Relaxed structures from a DFT study of Cl substituting for Ti at the coherent interface of C54 TiSi2(001) with O-terminated α-quartz SiO2(0001)

They can include metastable forms and reference structures, such as a clean host or a free molecule. Learned potentials proposed many of the starting structures, and made any amorphous part.

A slab (ClO36Si53Ti18, net moment 1.1 μB), relaxed in r2SCAN with the first 18 atoms held:
108
Lattice="7.1153 4.1324 0 -7.1577 4.1324 0 0 0 37.04" pbc="T T F"
Si -4.676 4.954 15.169
Si 0.068 4.98 15.175
Si 4.831 4.99 15.181
O -5.15 3.595 15.866
O -0.385 3.609 15.864
O 4.371 3.619 15.863
O 2.377 1.972 16.343
O -2.396 1.996 16.363
O -0.05 6.122 16.351
Ti -0.74 3.095 17.642
Ti 4.021 3.1 17.641
Ti 1.616 7.224 17.646
Si -3.191 1.908 17.869
Si 1.578 1.91 17.852
Si -0.834 6.043 17.862
Si -0.539 0.388 18.054
Si -2.941 4.523 18.057
Si 1.821 4.516 18.051
O -0.459 1.63 6.487
O -2.863 5.769 6.492
O 1.909 5.77 6.487
O -0.681 2.89 7.471
O 4.079 2.897 7.478
O 1.688 7.03 7.473
Si -0.055 1.506 8.046
Si 2.309 5.643 8.048
Si -2.456 5.641 8.05
O 1.453 1.466 8.558
O -0.947 5.595 8.558
O 3.815 5.597 8.564
O -0.904 0.634 9.108
O -3.308 4.774 9.113
O 1.453 4.774 9.106
Si -4.785 4.985 9.725
Si -0.024 4.981 9.721
Si 4.736 4.979 9.727
O -5.322 3.573 10.293
O -0.553 3.565 10.285
O 4.2 3.567 10.295
O -2.348 1.849 10.999
O 2.396 1.858 10.996
O 0.001 5.983 10.994
Si -1.418 3.039 11.551
Si 3.329 3.043 11.558
Si 0.926 7.175 11.555
O 0.027 0.055 12.185
O -2.357 4.191 12.172
O 2.397 4.196 12.187
O -0.423 2.547 12.728
O 4.317 2.54 12.735
O 1.921 6.681 12.73
Si 0.103 1.163 13.361
Si -2.299 5.29 13.355
Si 2.457 5.302 13.365
O 1.61 1.321 13.903
O -0.797 5.473 13.904
O 3.959 5.485 13.915
O -3.164 4.827 14.639
O 1.583 4.858 14.648
O -0.771 0.734 14.651
Ti -4.344 5.243 20.007
Ti 0.413 5.242 20.003
Ti 5.171 5.243 20.006
Si -4.338 2.511 20.067
Si 0.423 2.504 20.06
Si -1.962 3.812 20.088
Si 2.791 3.812 20.091
Si -1.981 6.642 20.056
Si 0.393 7.95 20.088
Ti 0.437 1.103 22.208
Si -1.925 2.484 22.201
Si 2.847 2.486 22.213
Si -4.381 3.85 22.193
Si 0.391 3.848 22.175
Si 5.132 3.852 22.175
Ti -1.976 5.241 22.197
Ti 2.785 5.241 22.208
Si 0.444 6.616 22.202
Si -0.789 1.767 24.32
Ti -3.149 3.18 24.345
Ti 1.597 3.156 24.339
Si -0.758 4.559 24.299
Si 4.009 4.574 24.321
Si 1.562 5.908 24.346
Ti -0.798 7.303 24.317
Si -5.497 4.577 24.377
Si -3.207 5.875 24.357
Si -0.698 0.418 26.448
Ti -0.82 3.18 26.421
Ti 3.987 3.181 26.445
Si -0.818 5.884 26.393
Si 1.611 4.527 26.47
Si 3.93 5.938 26.468
Ti 1.56 7.279 26.527
Si 1.709 1.756 26.594
Si -3.258 4.564 26.641
Si 0.308 2.54 28.502
Ti 5.14 5.168 28.514
Si -1.84 6.509 28.473
Si 2.708 3.912 28.635
Si -1.929 3.963 28.645
Ti 0.423 5.295 28.567
Si 2.85 6.346 28.706
Si 0.133 7.962 28.66
Si -2.765 2.711 30.435
Si 1.279 3.444 30.412
Ti -0.395 1.474 30.735
Cl 6.838 4.126 32.386
